Relaxed structures from a DFT study of a vacancy of O next to a vacancy of Zr in ZrSiO4 (I41/amd)

They can include metastable forms and reference structures, such as a clean host or a free molecule. Learned potentials proposed many of the starting structures, and made any amorphous part.

A periodic cell (O119Si30Zr29), relaxed in HSE06:
178
Lattice="-9.9233 3.3078 -8.9489 3.3078 9.9233 8.9489 9.9233 -3.3078 -8.9489" pbc="T T T"
O -0.38 1.731 -15.416
Si -0.091 0.189 -14.785
O 1.485 3.336 -14.375
O 1.195 0.093 -13.814
Si 0.213 3.212 -13.45
Zr 3.292 0.007 -13.405
O -3.308 2.09 -13.005
O 3.419 2.086 -12.964
O -0.094 4.478 -12.477
O 0.153 2.073 -12.285
Si -3.284 3.32 -11.957
Si 3.364 3.314 -11.905
O 2.094 -0.01 -11.511
O 4.513 -0.018 -11.499
O 2.081 6.591 -11.501
O -2.076 3.285 -10.869
O -4.503 3.388 -10.875
O 2.112 3.361 -10.875
O 4.546 3.299 -10.809
Zr -6.618 3.312 -10.461
Zr 0.005 3.29 -10.452
Si 3.299 -0.001 -10.429
Si 3.304 6.617 -10.43
O -0.027 5.395 -10.069
O 6.589 -1.215 -10.02
O -0.007 1.218 -9.989
O 6.597 1.211 -10.018
O -3.339 1.214 -9.369
O 3.268 1.224 -9.366
O -3.138 5.383 -9.289
O 3.328 5.409 -9.347
O 3.296 7.825 -9.341
Si 0.021 6.599 -8.967
Si 6.589 -0.001 -8.929
Zr -3.297 3.276 -8.94
Zr 3.325 3.315 -8.944
O -7.849 3.331 -8.561
O -5.408 3.349 -8.545
O -1.206 3.295 -8.534
O 1.226 3.327 -8.531
O 5.398 3.32 -8.524
O 1.2 0.001 -7.856
O 5.306 -0.012 -7.911
O 1.252 6.602 -7.91
O 5.392 6.666 -7.881
O 7.694 0.001 -7.785
O -1.156 6.593 -7.846
Si 0.008 3.306 -7.458
Si 6.631 3.324 -7.491
Si -6.642 3.357 -7.481
Zr 3.322 6.652 -7.463
Zr 3.282 0.009 -7.448
Zr -3.212 6.61 -7.402
O 3.288 9.118 -7.09
O -3.327 2.095 -7.043
O 3.344 2.126 -7.029
O -3.319 4.523 -7.016
O 3.363 4.57 -7.011
O 6.587 -2.134 -6.366
O -0.004 2.09 -6.387
O 6.622 2.12 -6.403
O 0 4.522 -6.384
O 6.634 4.543 -6.411
O -6.655 4.596 -6.432
O 0.029 8.688 -6.402
Zr 6.607 -0.043 -6.072
Si -3.339 3.298 -5.959
Si 3.357 3.336 -5.956
Zr 0.038 6.616 -5.955
Zr 6.622 6.663 -5.978
Zr -6.52 6.623 -5.887
O 8.918 -0.633 -5.569
O 4.528 0.009 -5.572
O -4.459 6.608 -5.553
O 2.129 6.704 -5.578
O 4.526 6.699 -5.579
O 2.092 0 -5.544
O -2.051 6.613 -5.527
O -4.553 3.303 -4.888
O -2.119 3.296 -4.891
O 2.088 3.324 -4.936
O 8.738 3.327 -4.903
O -2.102 9.92 -4.879
O 4.542 3.312 -4.817
O 2.058 9.856 -4.76
Zr 6.7 3.307 -4.611
Si 3.322 0.003 -4.489
Zr -0.061 3.298 -4.478
Si 3.329 6.655 -4.482
Si -3.265 6.614 -4.45
Zr -0.027 9.914 -4.438
O -0.005 1.194 -4.085
O 6.688 1.218 -4.108
O 0.034 5.397 -4.06
O 6.561 5.37 -4.061
O 0.001 7.823 -4.073
O 6.592 7.819 -4.055
O -6.472 7.842 -4.019
O 3.301 5.4 -3.458
O -3.323 1.201 -3.386
O 3.312 1.232 -3.427
O -3.296 5.394 -3.396
O 9.889 5.378 -3.413
O -3.311 7.838 -3.398
O 3.367 7.837 -3.383
Zr 3.11 3.319 -3.064
Zr -3.312 3.3 -2.957
Zr 9.929 3.293 -3.019
Si 0.01 6.617 -2.977
Si 6.596 6.591 -2.987
Zr -3.313 9.927 -2.976
Zr 3.3 9.912 -2.92
O 1.15 3.249 -2.632
O -1.242 3.259 -2.571
O 7.673 3.299 -2.64
O -1.225 9.903 -2.553
O -5.409 9.962 -2.554
O 1.205 9.913 -2.51
O 1.222 -0.077 -1.98
O -1.233 6.649 -1.955
O 1.254 6.678 -1.954
O 5.13 3.307 -1.861
O 5.396 6.558 -1.898
O 7.819 6.607 -1.92
Si -0.029 3.277 -1.451
Zr -3.268 6.613 -1.485
Zr 3.281 6.626 -1.491
Zr 9.906 6.624 -1.497
Si -0.021 9.886 -1.457
Si 6.701 3.302 -1.376
O 3.165 2.069 -1.07
O 3.162 4.548 -1.084
O 9.888 4.5 -1.095
O -3.331 8.726 -1.07
O 3.331 8.713 -1.051
O -3.294 11.156 -1.08
O 0.031 4.625 -0.64
O 0.015 1.968 -0.534
Si 4.012 3.311 -0.523
O -0.028 8.691 -0.377
O 6.58 8.704 -0.413
O 6.787 4.526 -0.336
Zr -0.012 0.044 -0.133
Zr 6.625 6.631 0.013
Si -3.313 9.944 -0.005
Si 3.296 9.922 0.023
Zr 0.018 6.476 0.055
O -2.095 6.644 0.388
O 4.544 6.559 0.419
O 8.707 6.612 0.419
O 11.127 6.637 0.378
O 2.121 6.653 0.402
O 4.543 3.315 0.978
O 2.083 9.922 1.088
O -2.116 9.954 1.085
Si 3.318 6.582 1.48
Si 9.935 6.601 1.48
Zr -0.013 9.901 1.49
O 6.622 5.395 1.939
O 0.029 5.475 1.875
O 6.609 7.83 1.915
O 0.02 7.922 1.994
O 3.305 5.348 2.535
O 3.324 7.793 2.559
O -3.326 12.074 2.565
Si 0.046 6.626 2.955
Si 6.612 6.62 2.993
Zr 3.29 9.909 2.975
O 1.209 9.948 3.419
O -1.242 9.951 3.421
O 1.228 6.607 4.087
O 5.397 6.624 4.064
Zr 3.314 6.606 4.471
Si -0.014 9.92 4.478
O 3.294 8.684 4.848
O 6.652 8.717 5.538
Si 3.3 9.893 5.919
O 2.073 9.848 6.976

A periodic cell (O119Si30Zr29, charge -2), relaxed in HSE06:
178
Lattice="-9.9233 3.3078 -8.9489 3.3078 9.9233 8.9489 9.9233 -3.3078 -8.9489" pbc="T T T"
O 0.019 1.103 -16.019
O 1.338 3.326 -14.261
O 1.219 -0.025 -13.818
Zr 3.303 0.014 -13.419
Si 0.002 3.272 -13.429
O 3.364 2.055 -12.954
O -3.361 2.062 -12.948
O 0.002 2.058 -12.311
O 0.004 4.457 -12.255
Si -3.324 3.308 -11.929
Si 3.317 3.301 -11.932
O 2.099 -0.016 -11.513
O 4.538 -0.031 -11.499
O 2.08 6.627 -11.487
O -2.1 3.304 -10.852
O -4.529 3.319 -10.834
O 2.103 3.305 -10.847
O 4.526 3.299 -10.835
Si 3.31 -0.008 -10.438
Zr 0.004 3.243 -10.427
Zr -6.64 3.315 -10.45
Si 3.308 6.657 -10.42
O 6.599 1.233 -10.051
O 6.629 -1.179 -10.026
O 0.019 1.182 -10.012
O -0.007 5.393 -9.972
O -3.309 1.22 -9.39
O 3.282 1.217 -9.378
O -3.266 5.409 -9.376
O 3.313 5.408 -9.379
O 3.304 7.853 -9.336
Zr -3.311 3.339 -8.966
Zr 3.316 3.311 -8.95
Si -0.011 6.663 -8.955
Si 6.6 0.045 -8.928
O -7.802 3.291 -8.551
O -5.387 3.316 -8.524
O -1.209 3.282 -8.529
O 1.219 3.3 -8.525
O 5.433 3.33 -8.533
O 5.297 -0.001 -7.97
O 1.216 -0.021 -7.866
O 5.406 6.606 -7.879
O -1.219 6.669 -7.883
O 1.204 6.653 -7.889
O 7.729 0.064 -7.825
Si -6.608 3.308 -7.458
Si 0.003 3.306 -7.45
Si 6.645 3.314 -7.45
Zr 3.302 6.627 -7.472
Zr 3.327 0.005 -7.448
Zr -3.328 6.626 -7.447
O -3.306 2.122 -7.085
O 3.306 2.1 -7.04
O -3.284 4.533 -7.029
O 3.301 4.52 -7.048
O 3.312 8.597 -6.945
O 6.595 -2.094 -6.351
O 0.019 2.092 -6.377
O 6.552 2.123 -6.365
O -6.586 4.496 -6.364
O -0.017 4.529 -6.39
O 6.668 4.541 -6.39
O -0.003 8.71 -6.383
Zr 0.029 0.005 -5.966
Zr 6.745 0.019 -6.016
Si -3.302 3.308 -5.975
Si 3.3 3.314 -5.965
Zr -6.746 6.613 -6.028
Zr -0.01 6.624 -5.973
Zr 6.594 6.626 -5.979
Si 3.315 9.891 -5.967
O 4.539 0.002 -5.574
O -4.543 6.615 -5.576
O 2.099 0.002 -5.53
O -2.1 6.629 -5.537
O 2.078 6.571 -5.541
O 4.531 6.563 -5.535
O 8.588 0.02 -5.311
O 8.676 3.147 -4.905
O -4.504 3.26 -4.887
O -2.095 3.266 -4.89
O 2.081 3.307 -4.894
O 4.507 3.337 -4.886
O -2.098 9.91 -4.893
O 2.099 9.906 -4.872
Si 3.346 0.002 -4.487
Zr 6.592 3.278 -4.467
Si -3.347 6.621 -4.495
Si 3.302 6.595 -4.483
Zr 0.009 9.953 -4.471
Zr 0.002 3.308 -4.437
O 9.916 5.117 -4.113
O -0.017 5.416 -4.067
O 6.675 5.396 -4.066
O 0.003 7.847 -4.089
O 6.628 7.823 -4.054
O -0.019 1.212 -4.035
O 6.551 1.244 -4.006
O -6.551 7.859 -3.998
O 3.32 1.218 -3.411
O -3.324 5.398 -3.419
O 3.299 5.393 -3.395
O -3.347 7.829 -3.408
O 3.321 7.81 -3.411
Zr -3.294 3.324 -2.98
Zr 3.282 3.303 -2.966
Si -0.006 6.644 -3.016
Si 6.649 6.605 -2.986
Zr -3.312 9.931 -2.989
Zr 3.317 9.913 -2.997
Zr 9.926 3.112 -2.9
O 5.402 3.338 -2.553
O 7.844 3.308 -2.555
O -1.227 3.37 -2.571
O 1.197 3.365 -2.566
O -1.223 9.893 -2.562
O 1.22 9.905 -2.557
O -5.404 9.968 -2.555
O 1.215 -0.061 -1.95
O 5.423 6.597 -1.918
O 7.875 6.582 -1.918
O -1.227 6.691 -1.95
O 1.216 6.681 -1.948
Si 6.621 3.324 -1.488
Zr -3.321 6.618 -1.504
Zr 3.313 6.592 -1.51
Si -0.002 9.918 -1.504
Si -0.016 3.347 -1.435
Zr 9.941 6.697 -1.373
O 3.3 2.1 -1.094
O 3.315 4.524 -1.088
O 9.903 4.533 -1.149
O -3.317 8.703 -1.081
O 3.316 8.675 -1.074
O -3.303 11.134 -1.087
O -0.043 1.971 -0.657
O -0.011 4.669 -0.517
O 6.646 4.546 -0.427
O -0.001 8.717 -0.411
O 6.588 8.686 -0.435
Zr -0.003 6.591 -0.103
Si 3.324 3.309 0.01
Zr 6.591 6.617 0.007
Si -3.314 9.923 -0.015
Si 3.321 9.886 -0.001
Zr 0.02 0.141 0.082
O -2.042 6.586 0.447
O 2.036 6.574 0.446
O 4.486 6.619 0.406
O 8.695 6.648 0.447
O 11.108 6.618 0.431
O 4.627 3.297 0.975
O -2.089 9.921 1.038
O 2.092 9.908 1.046
O 2.195 3.328 1.118
Zr 0.002 9.98 1.424
Si 3.274 6.607 1.496
Si 9.913 6.632 1.525
O 6.604 5.416 1.907
O 6.592 7.831 1.908
O 0 7.828 2
O 3.362 5.418 2.582
O 3.261 7.839 2.551
O -3.322 12.005 2.553
Si 6.612 6.624 2.986
O -1.223 10.073 3.31
O 1.227 10.076 3.316
Si -0.005 7.302 3.499
O 1.24 6.46 4.05
O 5.403 6.644 4.064
Si 0 9.999 4.352
Zr 3.319 6.585 4.484
O 3.263 8.708 4.858
O 6.65 8.709 5.539
O -0.013 10.99 5.599
Si 3.275 9.899 5.976
O 1.998 9.813 6.969

A periodic cell (O119Si30Zr29), relaxed in DD-r2SCAN (25.7% exact exchange):
178
Lattice="-9.8774 3.2925 -8.9279 3.2925 9.8774 8.9279 9.8774 -3.2925 -8.9279" pbc="T T T"
O -0.383 1.7 -15.387
Si -0.09 0.168 -14.754
O 1.471 3.313 -14.343
O 1.192 0.086 -13.792
Zr 3.279 0.003 -13.375
Si 0.205 3.191 -13.426
O -3.287 2.076 -12.971
O 3.401 2.073 -12.933
O -0.103 4.453 -12.461
O 0.148 2.058 -12.266
Si -3.267 3.302 -11.93
Si 3.347 3.296 -11.881
O 2.085 -0.01 -11.48
O 4.494 -0.02 -11.469
O 2.069 6.557 -11.471
O 2.1 3.346 -10.859
O -4.482 3.37 -10.856
O -2.066 3.266 -10.848
O 4.525 3.283 -10.792
Si 3.286 -0.002 -10.406
Zr -6.587 3.292 -10.439
Zr 0.006 3.271 -10.43
Si 3.288 6.585 -10.408
O 6.563 -1.214 -9.994
O -0.004 1.211 -9.962
O 6.571 1.204 -9.992
O -0.028 5.366 -10.042
O -3.323 1.204 -9.352
O 3.256 1.219 -9.35
O -3.124 5.354 -9.275
O 3.313 5.384 -9.332
O 3.28 7.791 -9.33
Si 6.568 -0.004 -8.91
Zr -3.281 3.258 -8.92
Zr 3.31 3.302 -8.925
Si 0.021 6.565 -8.947
O -7.816 3.308 -8.533
O -5.383 3.33 -8.522
O -1.201 3.277 -8.509
O 1.222 3.31 -8.508
O 5.372 3.302 -8.501
O 5.291 -0.014 -7.899
O 1.248 6.569 -7.897
O 5.366 6.634 -7.868
O 1.2 0 -7.843
O 7.672 -0.004 -7.776
O -1.151 6.558 -7.833
Si -6.61 3.336 -7.465
Si 6.6 3.305 -7.474
Zr 3.274 0.009 -7.432
Si 0.009 3.288 -7.442
Zr -3.196 6.576 -7.386
Zr 3.307 6.634 -7.445
O 3.271 9.044 -7.067
O -3.312 2.08 -7.023
O 3.33 2.115 -7.009
O -3.303 4.498 -6.997
O 3.347 4.553 -6.99
O 6.559 -2.127 -6.356
O -0.002 2.077 -6.379
O 6.591 2.106 -6.393
O 0.001 4.499 -6.375
O 6.6 4.52 -6.401
O -6.622 4.57 -6.423
O 0.028 8.644 -6.393
Zr 6.592 -0.045 -6.061
Zr 6.592 6.627 -5.965
Si -3.322 3.278 -5.947
Si 3.34 3.322 -5.945
Zr -6.491 6.59 -5.881
Zr 0.039 6.582 -5.941
O 8.874 -0.647 -5.563
O 4.517 0.007 -5.555
O 2.118 6.673 -5.558
O 4.508 6.667 -5.56
O 2.088 -0.002 -5.527
O -4.439 6.575 -5.539
O -2.041 6.579 -5.51
O -4.531 3.284 -4.883
O -2.108 3.278 -4.887
O 2.078 3.307 -4.93
O 8.696 3.312 -4.898
O -2.091 9.871 -4.874
O 4.521 3.296 -4.813
O 2.049 9.8 -4.755
Zr 6.666 3.288 -4.598
Si 3.314 0.001 -4.481
Zr -0.058 3.28 -4.468
Si 3.316 6.623 -4.471
Si -3.251 6.58 -4.441
Zr -0.028 9.865 -4.429
O -0.003 1.186 -4.072
O 6.662 1.21 -4.093
O 0 7.784 -4.059
O 6.529 5.34 -4.045
O 0.035 5.368 -4.045
O -6.444 7.803 -4.01
O 6.563 7.78 -4.041
O 3.288 5.372 -3.455
O -3.307 1.193 -3.386
O 3.301 1.225 -3.424
O 9.846 5.349 -3.411
O -3.281 5.365 -3.395
O -3.297 7.8 -3.397
O 3.354 7.799 -3.378
Zr 3.099 3.3 -3.059
Zr -3.295 3.282 -2.952
Zr 9.88 3.273 -3.014
Si 0.01 6.584 -2.97
Si 6.566 6.558 -2.98
Zr -3.298 9.878 -2.971
Zr 3.285 9.863 -2.914
O -1.235 3.241 -2.563
O 1.147 3.23 -2.623
O 7.642 3.281 -2.63
O -5.383 9.914 -2.546
O -1.22 9.854 -2.543
O 1.202 9.862 -2.499
O 1.219 -0.077 -1.98
O -1.227 6.617 -1.954
O 1.249 6.647 -1.954
O 5.106 3.289 -1.856
O 5.371 6.525 -1.898
O 7.785 6.573 -1.921
Zr -3.254 6.58 -1.482
Zr 3.267 6.595 -1.487
Zr 9.863 6.59 -1.495
Si -0.02 9.835 -1.455
Si -0.027 3.26 -1.45
Si 6.672 3.284 -1.375
O 3.151 2.055 -1.062
O 3.148 4.525 -1.077
O 9.842 4.478 -1.088
O -3.317 8.682 -1.064
O -3.278 11.102 -1.073
O 3.32 8.67 -1.044
O 0.032 4.602 -0.646
O 0.016 1.959 -0.537
Si 3.991 3.293 -0.521
O -0.027 8.644 -0.382
O 6.553 8.662 -0.419
O 6.755 4.503 -0.342
Zr -0.012 0.04 -0.13
Zr 6.596 6.599 0.012
Si -3.297 9.894 -0.006
Si 3.285 9.875 0.023
Zr 0.017 6.446 0.056
O 4.525 6.526 0.422
O -2.086 6.614 0.392
O 2.111 6.625 0.405
O 8.668 6.579 0.422
O 11.08 6.602 0.384
O 4.523 3.297 0.971
O -2.103 9.903 1.076
O 2.075 9.874 1.079
Si 3.303 6.552 1.475
Si 9.89 6.567 1.477
Zr -0.011 9.85 1.486
O 0.024 5.438 1.875
O 6.592 5.367 1.938
O 6.581 7.793 1.913
O 0.023 7.874 1.989
O 3.288 5.321 2.521
O 3.311 7.757 2.548
O -3.308 12.012 2.553
Si 0.044 6.585 2.947
Si 6.582 6.588 2.984
Zr 3.28 9.861 2.968
O -1.235 9.897 3.416
O 1.206 9.896 3.413
O 5.371 6.591 4.047
O 1.222 6.57 4.07
Zr 3.298 6.573 4.459
Si -0.012 9.869 4.465
O 3.28 8.641 4.842
O 6.625 8.673 5.518
Si 3.286 9.846 5.905
O 2.064 9.802 6.955

A periodic cell (O119Si30Zr29, charge -2), relaxed in DD-r2SCAN (25.7% exact exchange):
178
Lattice="-9.8774 3.2925 -8.9279 3.2925 9.8774 8.9279 9.8774 -3.2925 -8.9279" pbc="T T T"
O 0.017 1.108 -15.976
O 1.332 3.312 -14.221
O 1.214 -0.021 -13.789
Zr 3.288 0.015 -13.387
Si 0.001 3.259 -13.396
O 3.349 2.048 -12.92
O -3.348 2.054 -12.913
O 0.001 2.05 -12.284
O 0.003 4.439 -12.23
Si -3.309 3.294 -11.901
Si 3.302 3.288 -11.904
O 2.089 -0.014 -11.479
O 4.518 -0.029 -11.467
O 2.068 6.601 -11.455
O -4.509 3.305 -10.813
O -2.09 3.291 -10.831
O 2.091 3.292 -10.826
O 4.505 3.285 -10.813
Si 3.296 -0.006 -10.413
Zr 0.003 3.231 -10.402
Zr -6.61 3.302 -10.424
Si 3.292 6.631 -10.394
O 6.601 -1.174 -9.997
O 0.019 1.18 -9.981
O 6.57 1.23 -10.021
O -0.008 5.368 -9.943
O -3.294 1.218 -9.372
O 3.268 1.214 -9.359
O -3.253 5.385 -9.358
O 3.295 5.386 -9.361
O 3.287 7.822 -9.317
Si 6.577 0.045 -8.907
Zr -3.296 3.324 -8.945
Zr 3.3 3.299 -8.929
Si -0.013 6.633 -8.932
O -7.766 3.276 -8.525
O -5.361 3.301 -8.498
O -1.206 3.269 -8.503
O 1.214 3.288 -8.498
O 5.404 3.318 -8.507
O 5.28 0 -7.953
O 1.213 -0.019 -7.851
O -1.217 6.64 -7.868
O 1.198 6.624 -7.874
O 5.378 6.577 -7.865
O 7.701 0.066 -7.81
Zr 3.285 6.601 -7.453
Zr 3.313 0.007 -7.43
Si -6.578 3.294 -7.44
Si 0.003 3.292 -7.432
Si 6.611 3.3 -7.431
Zr -3.315 6.597 -7.429
O -3.291 2.113 -7.063
O 3.29 2.092 -7.017
O -3.27 4.515 -7.006
O 3.284 4.503 -7.026
O 3.296 8.567 -6.924
O 0.019 2.084 -6.367
O 6.514 2.114 -6.353
O -6.553 4.478 -6.353
O -0.019 4.512 -6.379
O 6.636 4.523 -6.379
O -0.004 8.669 -6.372
O 6.563 -2.084 -6.342
Zr 0.029 0.008 -5.95
Zr 6.711 0.02 -6.004
Si -3.288 3.294 -5.96
Si 3.283 3.302 -5.951
Zr -6.713 6.584 -6.015
Zr -0.012 6.595 -5.956
Zr 6.563 6.597 -5.964
Si 3.299 9.856 -5.952
O 4.52 0.004 -5.556
O -4.525 6.586 -5.557
O 2.09 0.004 -5.511
O 2.067 6.545 -5.523
O 4.509 6.536 -5.517
O -2.092 6.6 -5.518
O 8.547 0.022 -5.292
O 8.634 3.133 -4.899
O -4.485 3.244 -4.88
O -2.085 3.251 -4.884
O 2.069 3.294 -4.888
O 4.485 3.326 -4.879
O -2.087 9.864 -4.885
O 2.088 9.864 -4.865
Si 3.332 0.003 -4.475
Zr 6.558 3.264 -4.457
Si -3.334 6.591 -4.483
Si 3.286 6.568 -4.471
Zr 0.009 9.908 -4.46
Zr 0.001 3.295 -4.424
O 9.869 5.094 -4.105
O 6.643 5.371 -4.052
O 0.002 7.813 -4.072
O -0.02 1.209 -4.019
O 6.518 1.24 -3.992
O -0.018 5.393 -4.05
O -6.52 7.825 -3.984
O 6.597 7.79 -4.039
O 3.305 1.215 -3.408
O -3.31 5.373 -3.416
O 3.282 5.37 -3.391
O -3.334 7.795 -3.404
O 3.305 7.778 -3.407
Zr -3.279 3.307 -2.972
Zr 3.265 3.289 -2.958
Si -0.007 6.615 -3.004
Si 6.617 6.576 -2.978
Zr -3.297 9.886 -2.981
Zr 3.302 9.87 -2.988
Zr 9.878 3.102 -2.892
O -1.223 3.357 -2.561
O 1.192 3.352 -2.554
O 5.374 3.325 -2.542
O 7.807 3.296 -2.544
O -1.219 9.848 -2.549
O -5.379 9.926 -2.543
O 1.215 9.861 -2.544
O 1.209 -0.061 -1.948
O 5.396 6.568 -1.918
O 7.839 6.552 -1.919
O -1.224 6.663 -1.946
O 1.211 6.653 -1.944
Si 6.588 3.311 -1.484
Zr -3.306 6.588 -1.499
Zr 3.296 6.563 -1.505
Si -0.003 9.873 -1.499
Si -0.017 3.333 -1.431
Zr 9.895 6.664 -1.371
O 3.281 2.09 -1.086
O 3.297 4.506 -1.079
O 9.854 4.513 -1.139
O 3.3 8.636 -1.064
O -3.302 8.664 -1.072
O -3.287 11.085 -1.078
O -0.046 1.963 -0.661
O -0.012 4.648 -0.519
O 6.613 4.527 -0.43
O 6.56 8.648 -0.437
O -0.001 8.678 -0.412
Zr -0.003 6.564 -0.093
Si 3.3 3.295 0.011
Zr 6.56 6.588 0.008
Si 3.307 9.843 0.001
Si -3.3 9.878 -0.013
Zr 0.018 0.14 0.087
O 4.467 6.592 0.411
O 11.057 6.584 0.436
O 2.027 6.546 0.453
O -2.035 6.557 0.454
O 8.653 6.616 0.451
O 4.598 3.282 0.971
O -2.079 9.877 1.033
O 2.082 9.864 1.041
O 2.176 3.315 1.112
Zr 0.002 9.936 1.421
Si 3.261 6.579 1.494
Si 9.867 6.602 1.521
O 6.572 5.391 1.908
O 6.563 7.798 1.91
O -0.001 7.792 1.999
O 3.245 7.806 2.542
O -3.307 11.95 2.543
O 3.353 5.394 2.573
Si 6.581 6.595 2.98
O -1.218 10.026 3.309
O 1.221 10.03 3.315
Si -0.006 7.265 3.49
O 1.235 6.431 4.036
O 5.378 6.617 4.051
Si 0 9.954 4.345
Zr 3.305 6.556 4.473
O 3.248 8.668 4.852
O 6.621 8.669 5.521
O -0.013 10.943 5.583
Si 3.261 9.854 5.963
O 1.989 9.765 6.948

A periodic cell (O119Si30Zr29), relaxed in r2SCAN:
178
Lattice="-9.9343 3.3114 -8.9818 3.3114 9.9343 8.9818 9.9343 -3.3114 -8.9818" pbc="T T T"
O -0.379 1.707 -15.5
Si -0.09 0.169 -14.845
O 1.477 3.335 -14.439
O 1.2 0.085 -13.874
Zr 3.298 0.003 -13.456
Si 0.207 3.21 -13.508
O -3.309 2.086 -13.048
O 3.418 2.084 -13.011
O -0.103 4.48 -12.537
O 0.155 2.07 -12.339
Si -3.286 3.321 -12.002
Si 3.367 3.315 -11.952
O 2.097 -0.011 -11.55
O 4.522 -0.02 -11.538
O 2.08 6.594 -11.542
O -2.076 3.284 -10.914
O 4.553 3.301 -10.857
O -4.508 3.391 -10.92
O 2.112 3.366 -10.923
Si 3.305 -0.002 -10.469
Zr -6.624 3.311 -10.502
Zr 0.006 3.29 -10.493
Si 3.306 6.622 -10.471
O 6.603 -1.221 -10.054
O 6.61 1.212 -10.052
O -0.029 5.396 -10.103
O -0.004 1.219 -10.023
O -3.343 1.212 -9.409
O 3.275 1.226 -9.406
O 3.333 5.414 -9.388
O 3.298 7.836 -9.387
O -3.139 5.384 -9.331
Si 6.607 -0.003 -8.964
Zr -3.3 3.276 -8.974
Zr 3.329 3.32 -8.979
Si 0.021 6.603 -9.001
O -7.861 3.326 -8.585
O -5.413 3.349 -8.574
O -1.208 3.295 -8.561
O 1.23 3.33 -8.56
O 5.402 3.321 -8.553
O 1.208 0 -7.89
O 5.321 -0.014 -7.946
O -1.159 6.596 -7.879
O 1.255 6.607 -7.944
O 5.396 6.674 -7.915
O 7.721 -0.002 -7.823
Zr 3.293 0.008 -7.476
Si 0.009 3.307 -7.487
Si 6.638 3.326 -7.519
Si -6.648 3.355 -7.51
Zr 3.326 6.671 -7.49
Zr -3.217 6.614 -7.432
O -3.33 2.091 -7.066
O 3.348 2.126 -7.053
O 3.292 9.094 -7.11
O -3.322 4.525 -7.039
O 3.366 4.579 -7.034
O -6.661 4.597 -6.462
O 6.596 -2.137 -6.394
O -0.001 2.088 -6.416
O 6.631 2.118 -6.432
O 0.002 4.526 -6.413
O 6.638 4.548 -6.44
O 0.029 8.693 -6.431
Zr 6.63 -0.044 -6.098
Si -3.341 3.297 -5.983
Si 3.36 3.341 -5.982
Zr 0.038 6.62 -5.978
Zr 6.631 6.666 -6
Zr -6.53 6.628 -5.917
O 8.915 -0.645 -5.588
O 2.098 -0.001 -5.561
O 4.543 0.007 -5.59
O -4.467 6.612 -5.571
O 2.129 6.71 -5.592
O 4.534 6.705 -5.594
O -2.053 6.617 -5.544
O 2.089 3.326 -4.96
O -4.558 3.303 -4.912
O -2.118 3.296 -4.916
O 8.744 3.332 -4.929
O -2.102 9.927 -4.903
O 4.55 3.314 -4.844
O 2.061 9.857 -4.784
Zr 6.704 3.308 -4.625
Si 3.333 0.001 -4.508
Zr -0.058 3.299 -4.496
Si -3.271 6.618 -4.468
Si 3.335 6.66 -4.498
Zr -0.028 9.922 -4.456
O -0.002 1.195 -4.096
O 6.701 1.218 -4.119
O 0.034 5.397 -4.069
O 6.566 5.371 -4.07
O -0.001 7.83 -4.084
O 6.601 7.826 -4.065
O -6.482 7.849 -4.035
O 3.308 5.402 -3.474
O -3.326 1.201 -3.405
O 3.322 1.232 -3.444
O -3.3 5.395 -3.415
O 9.903 5.379 -3.431
O -3.316 7.845 -3.417
O 3.374 7.845 -3.399
Zr 3.119 3.319 -3.078
Zr -3.314 3.301 -2.97
Zr 9.936 3.292 -3.032
Si 0.01 6.622 -2.988
Si 6.604 6.596 -2.997
Zr -3.317 9.935 -2.989
Zr 3.304 9.92 -2.932
O 1.155 3.249 -2.637
O -1.242 3.259 -2.577
O 7.687 3.299 -2.647
O -1.227 9.909 -2.56
O -5.413 9.971 -2.562
O 1.21 9.919 -2.515
O 1.227 -0.077 -1.991
O -1.235 6.654 -1.964
O 1.257 6.685 -1.965
O 5.134 3.308 -1.869
O 5.401 6.562 -1.909
O 7.831 6.612 -1.932
Si -0.027 3.278 -1.457
Zr -3.272 6.618 -1.491
Zr 3.286 6.632 -1.496
Zr 9.919 6.628 -1.503
Si -0.02 9.892 -1.464
Si 6.71 3.303 -1.385
O 3.162 2.066 -1.066
O 9.898 4.505 -1.095
O 3.16 4.552 -1.08
O -3.336 8.731 -1.071
O 3.34 8.719 -1.051
O -3.296 11.167 -1.081
O 0.032 4.626 -0.643
O 0.016 1.972 -0.533
Si 4.011 3.312 -0.523
O -0.027 8.693 -0.384
O 6.592 8.711 -0.42
O 6.798 4.529 -0.344
Zr -0.012 0.04 -0.13
Zr 6.634 6.637 0.012
Si 3.304 9.931 0.023
Si -3.316 9.952 -0.006
Zr 0.017 6.482 0.057
O 4.552 6.563 0.424
O 8.717 6.618 0.424
O 11.145 6.641 0.386
O -2.096 6.652 0.394
O 2.122 6.664 0.407
O 4.548 3.316 0.978
O 2.086 9.931 1.086
O -2.115 9.96 1.083
Si 3.322 6.589 1.484
Si 9.947 6.606 1.486
Zr -0.011 9.907 1.494
O 6.63 5.397 1.948
O 0.023 5.464 1.886
O 6.618 7.838 1.924
O 0.023 7.92 2
O 3.306 5.351 2.536
O 3.33 7.803 2.564
O -3.326 12.08 2.569
Si 0.044 6.622 2.963
Si 6.62 6.626 3.002
Zr 3.298 9.917 2.986
O -1.243 9.955 3.436
O 1.214 9.953 3.433
O 1.23 6.607 4.094
O 5.401 6.629 4.072
Zr 3.317 6.61 4.486
Si -0.011 9.927 4.492
O 3.299 8.69 4.871
O 6.663 8.722 5.552
Si 3.305 9.903 5.941
O 2.076 9.859 6.998
